Relaxed structures from a DFT study of interstitial H near the interface of amorphous HfO2 on amorphous InGaZn4O7

They can include metastable forms and reference structures, such as a clean host or a free molecule. Learned potentials proposed many of the starting structures, and made any amorphous part.

A periodic cell (Ga22HHf80In22O314Zn88, charge -1), relaxed in HSE06:
527
Lattice="11 11 0 -11 11 0 0 0 26.5684" pbc="T T T"
O -6.605 8.593 0.126
O 4.388 8.599 0.116
O -0.051 18.105 0.55
O 2.936 6.468 0.646
O -0.055 7.101 0.55
O 2.946 17.463 0.65
In 1.479 2.507 0.828
In 1.471 13.51 0.838
O -4.228 8.944 0.913
O 6.763 8.945 0.916
O -1.288 9.482 0.893
O -1.291 20.485 0.884
Zn 0.146 10.783 1.042
Zn 0.15 21.78 1.042
Zn -3.657 7.078 1.103
Zn -3.66 18.084 1.096
O -4.839 5.529 1.321
O -4.835 16.53 1.311
O 1.279 4.462 1.442
Zn -8.142 8.355 1.43
Zn 2.854 8.359 1.427
O 1.865 9.964 1.438
Zn -5.087 12.762 1.413
Zn 5.904 12.769 1.417
O -9.139 9.954 1.454
O -5.835 10.951 1.513
O 5.16 10.958 1.503
O 1.282 15.467 1.456
In -3.021 10.482 1.577
In 7.972 10.485 1.571
O -0.133 1.575 2.009
Zn 4.422 6.029 1.958
O -0.131 12.573 2.017
Zn 4.417 17.023 1.973
Zn -7.68 11.048 2.145
Zn 3.317 11.061 2.139
Zn -0.841 7.902 2.182
Zn -0.836 18.91 2.179
O -3.171 12.406 2.286
O 7.822 12.411 2.278
O -8.369 12.853 2.442
Zn -5.471 9.123 2.494
Zn 5.516 9.132 2.496
O 2.626 12.863 2.459
O -5.575 14.191 2.59
O 5.404 14.199 2.591
O -2.115 4.105 2.687
Zn -4.094 4.351 2.708
O -2.1 15.105 2.673
Zn -4.08 15.353 2.688
Ga -1.699 2.346 2.755
O -2.577 7.223 2.785
Ga -1.695 13.345 2.759
O -2.573 18.223 2.776
O -6.786 7.798 2.878
O 4.204 7.798 2.87
Zn 1.48 5.16 3.183
Zn 1.476 16.165 3.199
O 3.464 5.386 3.567
O -3.966 9.934 3.572
O 7.028 9.94 3.572
O 3.456 16.404 3.606
Zn 0.988 1.82 3.697
O 0.11 6.485 3.657
Zn 0.987 12.838 3.709
In -7.258 14.192 3.706
In 3.737 14.198 3.728
O 0.112 17.494 3.662
O -0.752 9.155 3.926
O -0.758 20.159 3.925
O -7.043 10.577 4.012
O 3.964 10.59 4.003
In -1.968 5.687 4.123
In -1.955 16.684 4.113
O 1.725 3.502 4.396
Zn 8.192 8.645 4.402
Zn -2.795 8.663 4.431
Zn -5.241 11.188 4.406
Zn 5.762 11.2 4.416
O 1.726 14.52 4.423
O -1.054 1.867 4.492
O -1.044 12.871 4.499
O -3.92 4.87 4.628
Ga 3.574 7.008 4.602
O 2.17 8.362 4.565
O -3.902 15.862 4.608
Ga 3.599 18.03 4.613
O 2.172 19.346 4.586
Zn -0.87 10.934 4.723
Zn 10.109 10.934 4.721
Ga 0.396 7.932 4.77
Ga 0.389 18.942 4.778
O -5.99 13.056 5.026
O 5.008 13.073 5.048
O -9.745 11.291 5.085
O 1.26 11.305 5.089
Ga -8.282 10.022 5.176
Ga 2.72 10.032 5.16
Zn -4.631 14.342 5.466
Zn 6.357 14.361 5.511
O -2.729 7.182 5.67
O -5.967 7.384 5.707
O 5.031 7.376 5.675
O -2.727 18.179 5.656
Zn 1.022 4.658 5.854
O -0.976 4.945 5.857
Zn 1.043 15.678 5.896
O -0.962 15.949 5.853
Zn -4.49 17.138 6.048
Zn -1.452 3.042 6.092
Zn -4.491 6.145 6.084
O 2.365 6.069 6.101
O -2.122 10.409 6.103
O 8.867 10.43 6.115
Zn -1.44 14.05 6.096
O 2.373 17.084 6.229
O -5.018 10.828 6.396
O 5.976 10.839 6.405
Ga 1.176 1.333 6.639
O 0.086 7.929 6.579
Ga 1.179 12.347 6.644
O 0.071 18.937 6.583
O -3.239 13.407 6.725
Zn -5.706 8.95 6.837
Zn 5.289 8.946 6.799
Zn -6.336 12.31 6.765
Zn 4.663 12.322 6.786
O 7.753 13.415 6.751
O -5.641 15.488 6.847
O 0.453 2.98 6.896
O -7.744 9.488 6.896
O 3.254 9.506 6.882
Ga -3.341 11.495 6.937
O 0.466 13.996 6.919
O 5.351 15.514 6.899
Ga 7.649 11.504 6.961
In -1.555 6.565 7.321
In -1.547 17.559 7.309
Zn -0.853 20.572 7.345
Zn 3.7 5.315 7.353
Zn -0.828 9.573 7.353
O -8.155 12.109 7.381
O 2.842 12.128 7.396
Zn 1.983 7.697 7.503
Zn 3.705 16.33 7.476
Zn 1.999 18.682 7.551
O 0.094 0.294 7.706
O 0.085 11.314 7.703
O -3.386 5.547 8.002
O -3.379 16.529 7.96
O -4.745 8.341 8.434
O 6.231 8.341 8.415
In -4.439 14.674 8.408
In 6.564 14.692 8.449
Ga -8.34 10.465 8.496
Ga 2.654 10.479 8.491
O -5.776 13.037 8.499
O 5.221 13.055 8.52
O 3.456 6.859 8.589
Zn 0.621 3.898 8.684
O -0.336 5.586 8.725
O -1.655 8.408 8.726
O -3.331 11.264 8.745
Zn 0.641 14.902 8.711
O -0.317 16.591 8.719
O -1.678 19.402 8.72
O 2.581 4.152 8.839
O 1.434 9.122 8.85
O 7.655 11.258 8.772
O 3.481 17.893 8.779
O 2.598 15.165 8.928
O 1.448 20.103 8.867
Zn -7.694 13.381 9.193
Zn 3.305 13.371 9.238
Ga 0.244 0.945 9.432
Ga 0.252 11.945 9.437
In -4.271 6.512 9.622
Zn 4.507 8.309 9.563
O -6.822 10.263 9.639
O 4.182 10.271 9.616
Zn -5.267 11.542 9.606
Zn 5.721 11.548 9.613
In -4.25 17.478 9.578
Zn -6.455 8.325 9.698
O -0.315 2.615 9.8
In -3.334 9.371 9.829
In 7.639 9.351 9.841
O -8.955 11.815 9.807
O 2.047 11.81 9.827
O -0.312 13.614 9.813
O -5.668 15.947 10.015
O 5.352 15.948 10.064
In -0.135 8.962 10.244
In -0.153 19.947 10.22
In 3.257 5.586 10.307
O -0.905 10.919 10.367
O 10.105 10.909 10.367
Zn -2.736 12.384 10.42
O 7.357 14.14 10.418
O -3.629 14.158 10.379
In 3.296 16.569 10.436
Ga -0.736 5.941 10.458
Zn 8.227 12.354 10.461
Ga -0.705 16.936 10.457
O -2.574 6.125 10.877
O 6.259 7.971 10.918
O -4.788 8.066 10.941
O -2.543 17.114 10.855
O -6.948 13.154 11.034
O 0.502 18.181 11.046
O 0.463 7.177 11.06
O -4.091 11.047 11.096
O 6.859 11.006 11.122
O 4.064 13.116 11.073
O 3.645 7.495 11.202
Zn -5.433 14.402 11.343
Zn 5.56 14.38 11.379
O -2.042 8.911 11.485
O -2.032 19.909 11.479
Zn -2.558 4.285 11.634
O -7.272 7.354 11.584
In 3.375 10.962 11.575
In -7.661 11.08 11.559
Zn -2.545 15.282 11.624
O -0.542 4.592 11.714
O -0.512 15.584 11.711
Zn -0.228 2.659 11.755
Zn -0.221 13.648 11.771
O 1.575 9.939 11.982
O -9.4 9.965 11.988
O 2.413 4.772 12.064
Zn 2.022 8.058 12.064
Zn 2.013 19.094 12.092
Zn 9.488 10.649 12.241
Zn -1.535 10.663 12.238
O 2.434 15.727 12.162
O -1.908 12.646 12.292
O 9.099 12.623 12.289
Zn 2.763 2.812 12.386
Ga 5.112 7.834 12.45
Zn 2.76 13.711 12.41
Zn -2.721 7.427 12.523
Zn -2.705 18.42 12.508
Ga -5.84 8.042 12.601
O -6.259 9.852 12.632
O 4.709 9.642 12.652
O 1.051 1.948 12.969
Zn 0.652 5.5 13.031
Zn 6.349 10.743 12.973
Zn -4.578 10.833 12.952
O 1.043 12.903 12.992
Zn 0.568 16.519 13.086
O -5.748 14.936 13.196
O 5.175 15.008 13.208
H 4.261 6.563 13.304
O -4.479 7.027 13.408
O 6.582 7.119 13.445
O 3.818 11.915 13.477
O -7.284 12.045 13.481
O -2.787 4.117 13.56
O -2.789 15.147 13.551
O 1.473 7.208 13.704
Zn -9.923 10.937 13.718
Zn 1.059 10.904 13.723
O 1.461 18.191 13.709
Zn 3.573 5.144 13.754
O 6.581 12.612 13.821
Zn 3.511 15.977 13.808
O -1.408 17.685 13.845
O -1.458 6.716 13.879
O -0.794 10.012 13.886
O -4.41 12.607 13.854
Ga -2.712 13.32 13.868
Ga 8.294 13.286 13.863
Zn -4.493 16.176 13.923
O -0.773 21.015 13.891
Zn -4.478 5.102 13.973
Zn -0.219 8.151 14.286
O -3.817 9.583 14.274
Zn -0.238 19.157 14.305
O 2.977 3.316 14.387
O 7.184 9.642 14.352
O 2.972 14.14 14.431
O -0.024 4.34 14.626
O -6.489 8.157 14.617
Zn -6.914 10.342 14.597
Zn 4.095 10.265 14.667
Hf 4.854 13.212 14.719
Hf -6.16 13.296 14.674
O -0.049 15.323 14.651
O -8.771 9.769 14.918
Hf 1.171 2.759 14.985
O 4.531 8.328 15.022
O 2.179 9.791 14.956
Hf 1.12 13.719 15.012
O -1.678 12.568 15.186
O 9.335 12.565 15.191
Hf -1.695 5.298 15.328
Hf -1.719 16.309 15.343
Hf 2.584 7.754 15.435
Hf -2.256 10.346 15.374
Hf 8.781 10.361 15.4
Hf 2.589 18.739 15.387
Hf -4.479 7.856 15.5
Hf 6.534 7.9 15.538
O 3.066 16.765 15.506
O 2.981 5.798 15.616
O -3.717 5.916 15.609
O -9.986 11.906 15.582
O 0.947 11.899 15.633
O -3.725 16.934 15.607
O -6.213 11.718 16.015
O 0.623 7.971 16.125
O -2.54 8.37 16.119
O 4.816 11.707 16.075
O -5.926 14.809 16.075
O 5.098 14.791 16.057
O 0.655 18.94 16.11
O -2.464 19.369 16.107
O -2.782 3.801 16.238
O -2.793 14.802 16.234
O -0.767 10.022 16.633
O -3.447 11.48 16.556
O 7.596 11.486 16.601
O -0.697 21.027 16.63
O 1.846 3.317 16.827
O 1.833 14.333 16.826
Hf -9.653 10.302 16.857
Hf 1.296 10.291 16.888
O -5.605 6.574 17.007
O -5.157 9.118 16.955
O -1.175 6.044 17.127
O 5.405 6.55 17.055
O 6.006 9.101 17.125
O -1.17 17.045 17.14
Hf 3.377 4.658 17.22
O -8.082 8.748 17.174
Hf -2.25 13.101 17.212
Hf 8.767 13.114 17.224
Hf 3.388 15.638 17.19
O 2.848 8.753 17.262
Hf -4.388 4.722 17.372
Hf -0.916 8.053 17.445
Hf -4.408 15.743 17.368
Hf -0.864 19.052 17.458
Hf -5.148 11.08 17.653
Hf 5.894 11.071 17.71
O -0.729 3.53 18.067
O -9.035 11.713 18.079
O 1.939 11.709 18.1
O -0.746 14.524 18.06
Hf -6.509 7.928 18.175
Hf 4.499 7.948 18.171
O -0.842 1.047 18.313
O -0.854 12.046 18.308
O -3.748 13.851 18.318
O 7.26 13.853 18.33
O 3.009 17.236 18.381
Hf 0.921 2.309 18.518
O 3.031 6.244 18.463
Hf 0.904 13.309 18.525
O -6.081 15.263 18.547
O 4.909 15.26 18.524
O 0.301 9.39 18.649
O 0.393 20.377 18.626
O -3.308 5.81 18.75
O -3.312 16.83 18.759
O -2.256 8.651 18.921
O -2.199 19.659 18.933
O -6.255 9.875 18.956
O 4.7 9.902 18.965
O -3.518 11.258 19.017
O 7.49 11.261 19.069
O 2.336 3.804 19.218
Hf -1.43 5.111 19.198
O -5.903 12.481 19.213
O 5.113 12.491 19.247
O 2.337 14.803 19.215
Hf -1.443 16.106 19.193
O 0.319 17.848 19.349
O 0.309 6.84 19.357
Hf -1.648 10.597 19.563
Hf 9.365 10.61 19.579
O -5.366 7.422 19.839
O 5.619 7.445 19.845
Hf 1.85 5.673 20.137
Hf -6.802 14.22 20.109
Hf 4.198 14.217 20.106
Hf 1.848 16.667 20.117
Hf -3.336 7.673 20.3
Hf 7.664 7.676 20.277
Hf -3.796 12.97 20.294
Hf 7.211 12.977 20.338
O -2.338 3.622 20.38
Hf 1.051 8.759 20.378
O -2.354 14.623 20.372
Hf 1.072 19.756 20.375
O 0.644 1.984 20.518
O 0.623 12.994 20.525
O -8.596 10.296 20.581
O 2.389 10.295 20.592
Hf -6.637 10.954 20.553
Hf 4.351 10.959 20.575
O -0.056 4.658 20.743
O -0.062 15.666 20.735
O 2.735 18.554 20.692
O 2.694 7.556 20.774
O -2.027 12.11 20.84
O -2.017 6.386 20.942
O 8.993 12.116 20.863
O -2.019 17.395 20.938
O -0.122 21.32 21.049
O -0.134 10.326 21.055
O -5.092 14.386 21.123
O 5.904 14.409 21.122
O 3.567 4.955 21.237
O -7.657 12.646 21.186
O 3.327 12.655 21.187
O 3.572 15.972 21.215
O -2.647 9.499 21.291
O 8.354 9.503 21.294
O -4.838 11.504 21.43
O 6.156 11.506 21.451
Hf -0.97 2.73 21.564
Hf -1.005 13.724 21.573
Hf -6.304 7.366 21.679
Hf 4.698 7.362 21.687
Hf -9.409 11.705 21.847
Hf 1.571 11.709 21.844
O -6.279 9.427 21.89
O 4.719 9.425 21.9
O -0.043 7.957 22.063
O -0.041 18.961 22.067
O -4.285 7.969 22.164
O 6.72 7.963 22.155
O 1.4 16.904 22.33
O 1.39 5.88 22.354
Hf -0.786 5.879 22.483
Hf -0.782 16.881 22.469
O -5.246 5.873 22.652
O 5.765 5.867 22.651
Hf -4.395 10.024 22.707
Hf 6.61 10.013 22.707
O -3.128 13.523 22.683
O 7.838 13.515 22.674
O -0.157 1.126 22.947
O 1.71 3.186 22.937
Hf -1.1 9.841 22.858
O -0.167 12.142 22.947
Hf -1.103 20.845 22.851
O -9.393 9.706 23.014
O 1.575 9.715 23.022
O 1.735 14.22 22.96
Hf -4.455 15.045 22.976
Hf 6.541 15.054 22.984
O -0.709 3.921 23.201
Hf 2.925 4.611 23.164
O -0.695 14.926 23.197
Hf 2.948 15.646 23.154
O -2.723 5.47 23.45
O 3.591 7.271 23.386
Hf 1.566 7.687 23.429
O -2.715 16.468 23.446
O 3.578 18.263 23.373
Hf 1.549 18.689 23.449
O -2.71 10.862 23.562
O 8.29 10.862 23.564
O -6.38 14.455 23.631
O 4.622 14.466 23.637
O -2.149 8.241 23.781
O -8.617 11.953 23.785
O 2.359 11.963 23.788
O -2.152 19.246 23.783
Hf -3.888 7.065 24.099
Hf -3.886 18.06 24.093
O -5.265 11.58 24.234
O 5.729 11.582 24.24
Hf 0.523 2.44 24.49
O -0.022 6.718 24.477
O -4.93 8.879 24.499
O 6.079 8.879 24.497
Hf 0.535 13.452 24.489
O -0.028 17.713 24.481
Hf -3.237 12.484 24.65
Hf 7.749 12.482 24.646
O -0.245 9.684 24.773
O -0.225 20.667 24.756
Zn -1.868 4.114 24.897
O 2.468 5.648 24.861
Hf -6.931 12.851 24.851
Hf 4.058 12.859 24.852
Zn -1.864 15.12 24.888
O 2.463 16.658 24.862
Hf -9.16 10.409 25.005
Hf 1.827 10.411 25.012
O -3.826 14.551 24.969
O 7.178 14.554 24.975
O -1.465 2.077 25.11
O -1.459 13.087 25.115
O -5.398 6.103 25.258
O 5.603 6.106 25.258
O 2.139 8.389 25.26
O 2.151 19.392 25.27
Hf -7.093 7.138 25.472
Hf 3.905 7.136 25.472
O 2.394 2.893 25.56
Hf -1.143 8.084 25.642
O 2.396 13.894 25.582
Hf -1.146 19.085 25.64
O -0.015 4.093 25.723
O -0.012 15.096 25.73
O -7.329 11.001 25.759
O 3.663 11.005 25.75
O -2.806 6.991 25.91
O -2.805 17.986 25.907
O 0.822 0.874 26.044
O 0.817 11.881 26.049
Hf -5.435 10.159 26.062
Hf 5.559 10.163 26.055
O -3.716 11.365 26.315
O 7.284 11.361 26.309
Zn -5.101 15.381 26.258
Zn 5.899 15.382 26.265
Hf 1.083 5.636 26.383
O -5.903 13.584 26.378
O 5.1 13.585 26.375
Hf 1.085 16.634 26.391
